Relaxed structures: Pnma PdGe(111) on Pbam Y4C5(010)

2 cells of PdGe(111) on 4 of Y4C5(010), with [01-1] along [001]; the film is strained by +1.8% and +0.2% in the plane and −0.7% along its normal. The learned potential PET-MAD placed the film on the substrate, for up to three pairs of terminations. DFT then relaxed up to 6 Å on each side of the interface, with the rest of the substrate held and the rest of the film rigid, and the same atoms of each slab alone.

The interface (40 C, 40 Ge, 40 Pd and 32 Y atoms), relaxed in r2SCAN+rVV10:
152
Lattice="-7.3226 0 0 -3.6613 -13.1342 0 0 0 38.4" pbc="T T F"
C -9.156 -8.799 7.181
C -5.495 -8.799 7.181
C -5.495 -2.232 7.181
C -1.833 -2.232 7.181
Y -7.328 -7.189 7.618
Y -3.667 -7.189 7.618
Y -7.328 -0.622 7.618
Y -3.667 -0.622 7.618
C -9.156 -12.15 8.063
C -5.495 -12.15 8.063
C -5.495 -5.583 8.063
C -1.834 -5.583 8.063
C -9.16 -8.794 8.477
C -5.498 -8.794 8.477
C -5.498 -2.227 8.477
C -1.837 -2.227 8.477
Y -7.326 -10.475 8.814
Y -3.664 -10.475 8.814
Y -7.326 -3.907 8.814
Y -3.664 -3.907 8.814
C -9.156 -12.494 9.341
C -5.495 -12.494 9.341
C -5.495 -5.927 9.341
C -1.834 -5.927 9.341
Y -9.156 -8.228 10.784
Y -5.495 -8.228 10.784
Y -5.495 -1.661 10.784
Y -1.833 -1.661 10.784
C -7.325 -9.859 11.217
C -3.664 -9.859 11.217
C -7.325 -3.291 11.217
C -3.664 -3.291 11.217
Y -9.153 -11.452 11.743
Y -5.492 -11.452 11.743
Y -5.492 -4.885 11.743
Y -1.83 -4.885 11.743
C -5.447 -7.269 13.127
C -1.884 -0.667 13.126
C -9.093 -7.286 13.173
C -5.538 -0.747 13.179
Y -7.312 -9.169 13.578
Y -3.652 -9.171 13.575
Y -7.332 -2.596 13.573
Y -3.674 -2.598 13.575
C -5.525 -10.77 14.033
C -9.196 -10.765 14.07
C -5.46 -4.197 14.057
C -1.782 -4.2 14.054
C -5.403 -7.501 14.426
C -1.932 -0.937 14.419
C -9.035 -7.507 14.476
C -5.593 -0.95 14.487
Y -3.781 -12.456 14.82
Y -7.451 -12.441 14.814
Y -3.535 -5.885 14.789
Y -7.19 -5.877 14.867
C -5.55 -10.515 15.335
C -5.441 -3.888 15.347
C -9.214 -10.459 15.367
C -1.755 -3.964 15.355
Y -5.218 -8.139 16.741
Y -2.094 -1.556 16.733
Y -8.884 -8.126 16.805
Y -5.733 -1.561 16.83
C -3.924 -13.062 17.044
C -7.616 -13.031 17.034
C -3.421 -6.46 16.976
C -7.021 -6.52 17.099
Y -5.807 -11.485 17.618
Y -5.175 -4.921 17.647
Y -9.486 -11.523 17.652
Y -1.538 -4.986 17.667
Pd -3.326 -6.956 19.014
Pd -3.903 -0.358 19.098
Pd -0.694 -0.333 19.119
Pd -6.468 -6.973 19.182
Ge -1.144 -2.704 19.373
Ge -6.046 -9.382 19.613
Ge -4.317 -2.808 19.582
Ge -9.766 -8.993 19.984
Pd -8.122 -10.816 20.145
Pd -6.755 -4.241 20.167
Ge -9.627 -12.94 20.353
Pd -3.908 -10.974 20.411
Ge -8.497 -6.463 20.359
Pd -2.575 -4.474 20.585
Ge -6.036 -12.312 20.655
Ge -4.747 -5.773 20.666
Pd -2.615 -1.653 21.287
Pd -4.61 -8.263 21.353
Pd -7.571 -8.432 21.642
Pd -5.675 -1.881 21.664
Ge -7.835 -10.918 22.616
Ge -6.081 -4.324 22.569
Pd -10.017 -12.293 22.8
Pd -8.278 -5.708 22.801
Ge -0.546 -1.344 22.839
Ge -4.212 -10.28 22.88
Ge -2.452 -7.911 22.886
Ge -2.397 -3.635 22.924
Pd -5.707 -12.472 23.128
Pd -3.939 -5.882 23.085
Ge -6.113 -7.221 23.276
Ge -4.201 -0.69 23.265
Pd -6.355 -9.688 24.157
Pd -4.56 -3.16 24.177
Pd -9.373 -9.913 24.424
Pd -7.542 -3.346 24.424
Ge -9.641 -12.415 25.259
Ge -7.81 -5.848 25.259
Pd -2.672 -7.188 25.459
Pd -0.841 -0.621 25.459
Ge -5.971 -11.748 25.603
Ge -4.205 -9.336 25.639
Ge -4.141 -5.181 25.603
Ge -2.375 -2.769 25.639
Pd -5.675 -7.327 25.785
Pd -3.844 -0.76 25.785
Ge -7.859 -8.668 25.983
Ge -6.028 -2.101 25.983
Pd -8.128 -11.177 26.809
Pd -6.298 -4.61 26.809
Pd -3.807 -11.377 27.08
Pd -1.977 -4.81 27.08
Ge -2.25 -7.299 27.972
Ge -0.42 -0.732 27.972
Pd -4.436 -8.626 28.1
Pd -2.605 -2.059 28.1
Ge -5.949 -10.783 28.334
Ge -4.119 -4.215 28.334
Pd -7.428 -8.768 28.441
Ge -5.884 -6.612 28.375
Pd -5.597 -2.201 28.441
Ge -4.053 -0.045 28.375
Ge -9.639 -10.094 28.628
Ge -7.808 -3.527 28.628
Pd -9.905 -12.627 29.493
Pd -8.075 -6.06 29.493
Pd -5.522 -12.82 29.821
Pd -3.691 -6.253 29.821
Pd -6.033 -10.063 30.696
Ge -3.871 -8.658 30.669
Pd -4.202 -3.495 30.696
Ge -2.04 -2.091 30.669
Pd -8.998 -10.145 30.941
Pd -7.167 -3.578 30.941
Ge -7.488 -8.084 31.012
Ge -5.657 -1.517 31.012
Ge -7.671 -12.274 31.087
Ge -5.841 -5.707 31.087
Ge -3.933 -11.356 31.249
Ge -2.103 -4.789 31.249

The strained slab of Pnma PdGe(111) alone (40 Ge and 40 Pd atoms), relaxed in r2SCAN+rVV10:
80
Lattice="-7.3226 0 0 -3.6613 -13.1342 0 0 0 25.6" pbc="T T F"
Pd -2.905 -6.896 6.739
Pd -1.074 -0.329 6.739
Pd -5.916 -7.162 7.038
Pd -4.086 -0.595 7.038
Ge -6.095 -9.595 7.405
Ge -4.264 -3.027 7.405
Ge -9.902 -12.954 7.748
Ge -8.071 -6.387 7.748
Ge -9.808 -8.967 7.817
Ge -7.978 -2.4 7.817
Pd -8.354 -10.93 7.875
Pd -6.523 -4.363 7.875
Pd -3.996 -10.948 8.13
Pd -2.165 -4.381 8.13
Ge -6.2 -12.262 8.215
Ge -4.369 -5.695 8.214
Pd -4.593 -8.365 9.182
Pd -2.763 -1.798 9.182
Pd -7.567 -8.491 9.29
Pd -5.736 -1.924 9.29
Ge -7.857 -10.968 10.257
Ge -6.027 -4.401 10.257
Pd -10.011 -12.361 10.367
Pd -8.18 -5.794 10.367
Ge -2.396 -7.929 10.529
Ge -0.565 -1.362 10.529
Ge -4.207 -10.387 10.577
Ge -2.376 -3.82 10.577
Pd -5.728 -12.496 10.711
Pd -3.897 -5.929 10.711
Ge -6.089 -7.258 10.914
Ge -4.259 -0.691 10.914
Pd -6.358 -9.761 11.804
Pd -4.528 -3.194 11.804
Pd -9.371 -9.971 12.056
Pd -7.54 -3.404 12.056
Ge -9.638 -12.473 12.892
Ge -7.808 -5.906 12.892
Pd -2.67 -7.246 13.092
Pd -0.839 -0.679 13.092
Ge -5.969 -11.806 13.236
Ge -4.139 -5.239 13.236
Ge -4.203 -9.395 13.272
Ge -2.372 -2.828 13.272
Pd -5.673 -7.386 13.418
Pd -3.842 -0.819 13.418
Ge -7.857 -8.726 13.616
Ge -6.026 -2.159 13.616
Pd -8.126 -11.235 14.442
Pd -6.295 -4.668 14.442
Pd -3.805 -11.436 14.713
Pd -1.974 -4.869 14.713
Ge -2.248 -7.357 15.605
Ge -0.418 -0.79 15.605
Pd -4.434 -8.685 15.733
Pd -2.603 -2.118 15.733
Ge -5.947 -10.841 15.967
Ge -5.881 -6.671 16.008
Ge -4.116 -4.274 15.967
Ge -4.051 -0.104 16.008
Pd -7.426 -8.827 16.073
Pd -5.595 -2.26 16.073
Ge -9.636 -10.152 16.261
Ge -7.806 -3.585 16.261
Pd -9.903 -12.685 17.126
Pd -8.073 -6.118 17.126
Pd -5.52 -12.879 17.453
Pd -3.689 -6.311 17.453
Pd -6.031 -10.121 18.329
Ge -3.869 -8.716 18.302
Pd -4.2 -3.554 18.329
Ge -2.038 -2.149 18.302
Pd -8.995 -10.203 18.574
Ge -7.485 -8.142 18.645
Pd -7.165 -3.636 18.574
Ge -5.655 -1.575 18.645
Ge -7.669 -12.332 18.72
Ge -5.839 -5.765 18.72
Ge -3.931 -11.414 18.881
Ge -2.1 -4.847 18.881

The interface (40 C, 40 Ge, 40 Pd and 32 Y atoms), relaxed in r2SCAN+rVV10:
152
Lattice="-7.3226 0 0 -3.6613 -13.1342 0 0 0 38.4" pbc="T T F"
C -9.156 -8.799 7.109
C -5.495 -8.799 7.109
C -5.495 -2.232 7.109
C -1.833 -2.232 7.109
Y -7.328 -7.189 7.546
Y -3.667 -7.189 7.546
Y -7.328 -0.622 7.546
Y -3.667 -0.622 7.546
C -9.156 -12.15 7.99
C -5.495 -12.15 7.99
C -5.495 -5.583 7.99
C -1.834 -5.583 7.99
C -9.16 -8.794 8.405
C -5.498 -8.794 8.405
C -5.498 -2.227 8.405
C -1.837 -2.227 8.405
Y -7.326 -10.475 8.741
Y -3.664 -10.475 8.741
Y -7.326 -3.907 8.741
Y -3.664 -3.907 8.741
C -9.156 -12.494 9.268
C -5.495 -12.494 9.268
C -5.495 -5.927 9.268
C -1.834 -5.927 9.268
Y -9.156 -8.228 10.711
Y -5.495 -8.228 10.711
Y -5.495 -1.661 10.711
Y -1.833 -1.661 10.711
C -7.325 -9.859 11.144
C -3.664 -9.859 11.144
C -7.325 -3.291 11.144
C -3.664 -3.291 11.144
Y -9.153 -11.452 11.671
Y -5.492 -11.452 11.671
Y -5.492 -4.885 11.671
Y -1.83 -4.885 11.671
C -9.152 -7.176 13.032
C -5.486 -7.147 13.04
C -5.504 -0.613 13.072
C -1.829 -0.607 13.077
Y -7.328 -9.2 13.52
Y -3.66 -9.189 13.507
Y -7.327 -2.605 13.506
Y -3.656 -2.611 13.523
C -9.169 -10.777 13.953
C -5.491 -10.777 13.988
C -5.477 -4.198 13.992
C -1.829 -4.203 13.961
C -9.149 -7.506 14.312
C -5.474 -7.523 14.309
C -5.509 -0.958 14.352
C -1.843 -0.948 14.361
Y -7.305 -5.875 14.723
Y -7.343 -12.449 14.754
Y -3.669 -12.449 14.772
Y -3.649 -5.893 14.785
C -5.508 -10.599 15.315
C -9.172 -10.544 15.276
C -5.456 -4.018 15.313
C -1.821 -3.991 15.28
Y -9.119 -8.201 16.573
Y -5.476 -8.221 16.582
Y -5.536 -1.663 16.626
Y -1.834 -1.643 16.624
C -7.271 -6.554 16.949
C -7.417 -13.116 17.001
C -3.631 -6.641 17.055
C -7.318 -0.029 17.099
Y -5.5 -11.588 17.622
Y -9.222 -11.485 17.56
Y -1.763 -4.989 17.561
Y -5.425 -4.995 17.655
Ge -7.388 -7.002 18.825
Ge -3.714 -7.296 18.941
Ge -3.742 -0.318 18.899
Ge -7.146 -0.496 19.023
Ge -7.293 -3.233 19.091
Ge -3.816 -10.031 19.414
Pd -8.94 -8.811 19.482
Pd -5.963 -8.817 19.486
Ge -3.391 -3.787 19.523
Pd -1.944 -1.763 19.641
Ge -7.422 -10.745 19.835
Pd -5.168 -2.149 19.767
Pd -7.037 -5.351 20.524
Pd -9.048 -12.523 20.628
Pd -4.54 -12.38 20.896
Pd -2.746 -5.947 20.867
Ge -2.824 -8.365 21.755
Pd -4.978 -9.668 21.941
Ge -6.492 -7.586 21.926
Ge -1.064 -1.834 21.894
Ge -4.89 -5.284 21.973
Pd -3.305 -3.143 21.96
Ge -6.62 -11.849 22.124
Pd -8.02 -9.745 22.204
Ge -4.728 -1.164 22.204
Pd -6.29 -3.218 22.286
Ge -10.228 -11.165 22.446
Ge -8.497 -4.62 22.438
Pd -8.653 -7.083 23.302
Pd -6.884 -0.516 23.338
Pd -4.363 -7.267 23.539
Pd -2.551 -0.749 23.621
Ge -4.651 -9.816 24.419
Ge -2.821 -3.249 24.419
Pd -6.836 -11.156 24.619
Pd -5.006 -4.589 24.619
Ge -8.305 -9.149 24.764
Ge -6.539 -6.738 24.8
Ge -6.474 -2.582 24.764
Ge -4.708 -0.171 24.8
Pd -9.839 -11.296 24.945
Pd -8.008 -4.729 24.945
Ge -4.7 -12.637 25.144
Ge -2.87 -6.069 25.144
Pd -3.138 -8.571 25.98
Pd -1.307 -2.003 25.98
Pd -6.144 -8.766 26.277
Pd -4.313 -2.199 26.277
Ge -6.396 -11.266 27.115
Ge -4.565 -4.699 27.115
Pd -8.592 -12.59 27.293
Pd -6.761 -6.023 27.293
Ge -10.093 -10.584 27.511
Ge -8.302 -8.136 27.458
Ge -8.263 -4.017 27.511
Ge -6.472 -1.569 27.458
Pd -4.301 -12.721 27.641
Pd -2.47 -6.154 27.641
Ge -4.628 -7.546 27.801
Ge -2.797 -0.979 27.801
Pd -4.926 -10.033 28.719
Pd -3.095 -3.466 28.719
Pd -7.885 -10.153 28.817
Pd -6.054 -3.586 28.817
Ge -8.16 -12.792 29.781
Ge -6.33 -6.225 29.781
Pd -8.479 -7.589 29.916
Pd -6.648 -1.022 29.916
Ge -4.454 -12.148 30.228
Ge -2.69 -9.572 30.189
Pd -4.196 -7.619 30.194
Ge -2.624 -5.58 30.228
Ge -0.859 -3.005 30.189
Pd -2.365 -1.051 30.194
Ge -6.41 -8.942 30.617
Ge -4.579 -2.375 30.617
Pd -6.588 -11.367 30.98
Pd -4.758 -4.8 30.98
Pd -9.646 -11.646 31.321
Pd -7.815 -5.078 31.321

The strained slab of Pnma PdGe(111) alone (40 Ge and 40 Pd atoms), relaxed in r2SCAN+rVV10:
80
Lattice="-7.3226 0 0 -3.6613 -13.1342 0 0 0 25.6" pbc="T T F"
Ge -8.572 -7.114 6.717
Ge -6.741 -0.547 6.717
Ge -6.659 -12.778 6.921
Ge -5.007 -10.36 6.931
Ge -4.828 -6.211 6.921
Ge -3.176 -3.792 6.931
Pd -3.507 -8.329 7.03
Pd -1.676 -1.762 7.03
Ge -8.595 -9.819 7.21
Ge -6.764 -3.252 7.21
Pd -6.42 -8.357 7.255
Pd -4.589 -1.79 7.255
Pd -8.822 -12.207 8.153
Pd -6.992 -5.64 8.153
Pd -4.439 -12.395 8.453
Pd -2.608 -5.828 8.453
Ge -2.875 -8.368 9.352
Ge -1.045 -1.801 9.352
Pd -5.09 -9.685 9.52
Pd -3.26 -3.118 9.52
Ge -6.626 -11.823 9.614
Ge -6.578 -7.678 9.638
Ge -4.795 -5.256 9.614
Ge -4.748 -1.111 9.638
Pd -8.076 -9.805 9.821
Pd -6.246 -3.238 9.821
Ge -10.26 -11.137 9.989
Ge -8.429 -4.57 9.989
Pd -8.714 -7.088 10.899
Pd -6.884 -0.521 10.899
Pd -4.4 -7.284 11.144
Pd -2.569 -0.717 11.144
Ge -4.662 -9.8 11.987
Ge -2.832 -3.233 11.987
Pd -6.847 -11.14 12.187
Pd -5.016 -4.573 12.187
Ge -8.316 -9.133 12.332
Ge -6.485 -2.566 12.332
Ge -6.55 -6.722 12.368
Ge -4.719 -0.155 12.368
Pd -9.85 -11.28 12.513
Pd -8.019 -4.713 12.513
Ge -4.711 -12.621 12.712
Ge -2.88 -6.054 12.712
Pd -3.149 -8.555 13.548
Pd -1.318 -1.988 13.548
Pd -6.155 -8.75 13.845
Pd -4.324 -2.183 13.845
Ge -6.407 -11.25 14.683
Ge -4.576 -4.683 14.683
Pd -8.603 -12.574 14.861
Pd -6.772 -6.007 14.861
Ge -8.313 -8.12 15.026
Ge -6.482 -1.553 15.026
Ge -10.104 -10.568 15.079
Ge -8.273 -4.001 15.079
Pd -4.311 -12.705 15.209
Pd -2.481 -6.138 15.209
Ge -4.638 -7.53 15.369
Ge -2.808 -0.963 15.369
Pd -4.936 -10.017 16.287
Pd -3.106 -3.45 16.287
Pd -7.896 -10.137 16.384
Pd -6.065 -3.57 16.384
Ge -8.171 -12.776 17.349
Ge -6.34 -6.209 17.349
Pd -8.489 -7.573 17.483
Pd -6.659 -1.006 17.483
Ge -4.465 -12.132 17.796
Ge -2.701 -9.556 17.756
Pd -4.207 -7.603 17.762
Ge -2.634 -5.564 17.796
Ge -0.87 -2.989 17.756
Pd -2.376 -1.036 17.762
Ge -6.421 -8.926 18.185
Ge -4.59 -2.359 18.185
Pd -6.599 -11.351 18.547
Pd -4.768 -4.784 18.547
Pd -9.656 -11.63 18.889
Pd -7.826 -5.063 18.889

The interface (40 C, 40 Ge, 40 Pd and 32 Y atoms), relaxed in r2SCAN+rVV10:
152
Lattice="-7.3226 0 0 -3.6613 -13.1342 0 0 0 38.4" pbc="T T F"
Y -9.158 -8.127 7.305
Y -5.496 -8.127 7.305
Y -5.496 -1.56 7.305
Y -1.835 -1.56 7.305
C -7.326 -6.643 7.804
C -3.664 -6.643 7.804
C -7.326 -0.076 7.804
C -3.664 -0.076 7.804
Y -9.153 -11.556 8.191
Y -5.492 -11.556 8.191
Y -5.492 -4.989 8.191
Y -1.831 -4.989 8.191
C -9.154 -9.124 9.505
C -5.493 -9.124 9.505
C -5.493 -2.556 9.505
C -1.832 -2.556 9.505
Y -7.322 -7.276 10.125
Y -3.66 -7.276 10.125
Y -7.322 -0.709 10.125
Y -3.66 -0.709 10.125
C -9.153 -12.176 10.469
C -5.491 -12.176 10.469
C -5.491 -5.609 10.469
C -1.83 -5.609 10.469
C -9.155 -8.939 10.832
C -5.494 -8.939 10.832
C -5.494 -2.372 10.832
C -1.833 -2.372 10.832
Y -7.322 -10.558 11.292
Y -3.661 -10.558 11.292
Y -7.322 -3.991 11.292
Y -3.661 -3.991 11.292
C -9.156 -12.473 11.77
C -5.495 -12.473 11.77
C -5.495 -5.906 11.77
C -1.833 -5.906 11.77
Y -9.17 -8.258 13.11
Y -5.527 -8.252 13.115
Y -5.45 -1.691 13.076
Y -1.789 -1.672 13.104
C -7.349 -9.862 13.676
C -3.694 -9.848 13.655
C -7.267 -3.269 13.661
C -3.639 -3.299 13.681
Y -5.475 -4.847 14.212
Y -1.796 -4.844 14.235
Y -9.175 -11.39 14.257
Y -5.511 -11.402 14.252
C -9.175 -7.247 15.32
C -5.585 -7.198 15.34
C -5.344 -0.627 15.251
C -1.779 -0.636 15.348
Y -3.517 -2.345 15.944
Y -7.378 -8.956 16.017
Y -3.757 -8.926 15.971
Y -7.255 -2.308 15.982
C -5.614 -0.216 16.438
C -5.557 -10.602 16.529
C -1.738 -3.978 16.471
C -9.178 -10.534 16.566
C -2.01 -6.958 16.587
C -5.444 -6.945 16.624
C -5.461 -3.96 16.59
C -1.674 -0.415 16.641
Y -7.393 -5.643 17.448
Y -7.302 -12.197 17.539
Y -3.675 -5.503 17.621
C -5.221 -3.201 17.605
Y -3.609 -12.048 17.68
C -9.418 -9.959 17.745
C -1.61 -3.541 17.732
C -5.597 -10.074 17.771
Pd -9.542 -8.019 18.49
Pd -5.562 -8.033 18.516
Pd -1.496 -1.493 18.51
Pd -4.373 -1.978 18.976
Ge -5.987 -10.607 19.68
Ge -8.121 -3.688 19.653
Ge -9.602 -10.173 19.933
Ge -7.646 -7.688 20.031
Ge -6.567 -1.28 20.007
Pd -8.683 -12.441 20.107
Pd -6.345 -5.564 20.128
Ge -4.226 -4.264 20.081
Ge -4.097 -7.162 20.316
Pd -2.026 -5.786 20.347
Pd -4.301 -12.373 20.444
Ge -2.81 -0.507 20.423
Pd -4.378 -9.525 21.247
Pd -2.614 -2.933 21.347
Pd -7.481 -9.72 21.526
Pd -5.665 -3.069 21.675
Ge -7.78 -12.182 22.447
Ge -5.856 -5.625 22.528
Pd -7.987 -7.006 22.593
Pd -6.298 -0.41 22.619
Ge -4.078 -11.517 22.831
Ge -9.572 -9.122 22.8
Ge -2.212 -5.011 22.781
Ge -7.83 -2.542 22.811
Pd -3.746 -7.133 22.873
Pd -1.971 -0.516 22.892
Ge -5.919 -8.491 23.136
Ge -4.14 -1.848 23.186
Pd -6.255 -10.965 24.003
Pd -4.365 -4.396 24.038
Pd -9.244 -11.178 24.284
Pd -7.413 -4.611 24.284
Ge -7.681 -7.113 25.119
Ge -5.85 -0.546 25.119
Pd -2.543 -8.453 25.319
Pd -0.713 -1.886 25.319
Ge -5.843 -13.013 25.464
Ge -4.076 -10.601 25.5
Ge -4.012 -6.446 25.464
Ge -2.246 -4.034 25.5
Pd -5.546 -8.592 25.646
Pd -3.715 -2.025 25.646
Ge -7.73 -9.933 25.844
Ge -5.899 -3.366 25.844
Pd -8 -12.442 26.67
Pd -6.169 -5.875 26.67
Pd -3.678 -12.643 26.941
Pd -1.848 -6.075 26.941
Ge -9.444 -8.564 27.833
Ge -7.614 -1.997 27.833
Pd -4.307 -9.891 27.961
Pd -2.477 -3.324 27.961
Ge -5.82 -12.048 28.195
Ge -5.755 -7.878 28.236
Ge -3.99 -5.481 28.195
Ge -3.924 -1.31 28.236
Pd -7.299 -10.033 28.301
Pd -5.468 -3.466 28.301
Ge -9.51 -11.359 28.489
Ge -7.679 -4.792 28.489
Pd -7.946 -7.325 29.354
Pd -6.115 -0.758 29.354
Pd -3.563 -7.518 29.681
Pd -1.732 -0.951 29.681
Ge -3.742 -9.923 30.53
Ge -1.912 -3.356 30.53
Pd -5.904 -11.328 30.556
Pd -4.074 -4.761 30.556
Pd -8.869 -11.41 30.802
Pd -7.038 -4.843 30.802
Ge -7.359 -9.349 30.873
Ge -5.712 -6.972 30.948
Ge -5.528 -2.782 30.873
Ge -3.881 -0.405 30.948
Ge -3.805 -12.621 31.109
Ge -1.974 -6.054 31.109
